Relaxed crystal structures

ZnAs2 (P41212), relaxed in r2SCAN+rVV10:
{"group": "P4_12_12", "cell": {"a": 5.356, "c": 19.241}, "sites": [["Zn", "8b", 0.1498, 0.639, 0.0516], ["As", "8b", 0.0045, 0.9788, 0.1265], ["As", "8b", 0.8278, 0.3107, 0.0542]]}

ZnSb2 (P41212), relaxed in r2SCAN+rVV10:
{"group": "P4_12_12", "cell": {"a": 5.919, "c": 20.996}, "sites": [["Zn", "8b", 0.1518, 0.6473, 0.0529], ["Sb", "8b", 0.0182, 0.9809, 0.1262], ["Sb", "8b", 0.8391, 0.3282, 0.048]]}

ZnBiSb (P41212), relaxed in r2SCAN+rVV10:
{"group": "P4_12_12", "cell": {"a": 6.054, "c": 21.348}, "sites": [["Zn", "8b", 0.1555, 0.647, 0.0598], ["Sb", "8b", 0.0134, 0.9807, 0.1262], ["Bi", "8b", 0.8417, 0.329, 0.0443]]}

ZnSb2 (Pna21), relaxed in r2SCAN+rVV10:
{"group": "Pna2_1", "cell": {"a": 10.491, "b": 5.921, "c": 5.921}, "sites": [["Zn", "4a", 0.144, 0.9029, 0.647], ["Sb", "4a", 0.9986, 0.7678, 0.9809], ["Sb", "4a", 0.154, 0.5889, 0.3293]]}

CdZn3Sb8 (P21), relaxed in r2SCAN+rVV10:
{"group": "P2_1", "cell": {"a": 5.978, "b": 5.983, "c": 21.311, "beta": 89.6}, "sites": [["Zn", "2a", 0.8996, 0.647, 0.9288], ["Zn", "2a", 0.5994, 0.3415, 0.4299], ["Cd", "2a", 0.6106, 0.6355, 0.1765], ["Zn", "2a", 0.8914, 0.3369, 0.6737], ["Sb", "2a", 0.7712, 0.9822, 0.0015], ["Sb", "2a", 0.7333, 0.0078, 0.5012], ["Sb", "2a", 0.2676, 0.5002, 0.2573], ["Sb", "2a", 0.2191, 0.4732, 0.7457], ["Sb", "2a", 0.5923, 0.3308, 0.927], ["Sb", "2a", 0.9112, 0.6593, 0.4249], ["Sb", "2a", 0.9452, 0.3114, 0.1771], ["Sb", "2a", 0.5712, 0.6474, 0.6697]]}

ZnSb2 (P43212), relaxed in r2SCAN+rVV10:
{"group": "P4_32_12", "cell": {"a": 6.531, "c": 7.549}, "sites": [["Zn", "4a", 0.0816, 0.0816, 0], ["Sb", "8b", 0.1767, 0.3493, 0.2511]]}

HgZn3Sb8 (P21), relaxed in r2SCAN+rVV10:
{"group": "P2_1", "cell": {"a": 5.965, "b": 5.982, "c": 21.301, "beta": 89.56}, "sites": [["Zn", "2a", 0.9021, 0.647, 0.9286], ["Zn", "2a", 0.5994, 0.3413, 0.4297], ["Hg", "2a", 0.6091, 0.6312, 0.1751], ["Zn", "2a", 0.8932, 0.3375, 0.674], ["Sb", "2a", 0.7709, 0.9806, 0.0014], ["Sb", "2a", 0.733, 0.0075, 0.501], ["Sb", "2a", 0.2669, 0.5006, 0.2571], ["Sb", "2a", 0.2226, 0.4706, 0.7461], ["Sb", "2a", 0.5934, 0.3297, 0.9267], ["Sb", "2a", 0.9117, 0.6589, 0.4248], ["Sb", "2a", 0.9424, 0.3112, 0.1773], ["Sb", "2a", 0.5731, 0.6474, 0.6697]]}

HgZn3Sb8 (P21), relaxed in r2SCAN:
{"group": "P2_1", "cell": {"a": 6.013, "b": 5.996, "c": 21.456, "beta": 90.36}, "sites": [["Zn", "2a", 0.9031, 0.6593, 0.0713], ["Zn", "2a", 0.5945, 0.6483, 0.3258], ["Zn", "2a", 0.9049, 0.6478, 0.5702], ["Hg", "2a", 0.6146, 0.6501, 0.8247], ["Sb", "2a", 0.7697, 0.9931, 0.9989], ["Sb", "2a", 0.7271, 0.9797, 0.2542], ["Sb", "2a", 0.7664, 0.9815, 0.4992], ["Sb", "2a", 0.7438, 0.9903, 0.7434], ["Sb", "2a", 0.592, 0.3425, 0.0731], ["Sb", "2a", 0.9065, 0.3282, 0.3299], ["Sb", "2a", 0.591, 0.3301, 0.5749], ["Sb", "2a", 0.9356, 0.317, 0.8225]]}
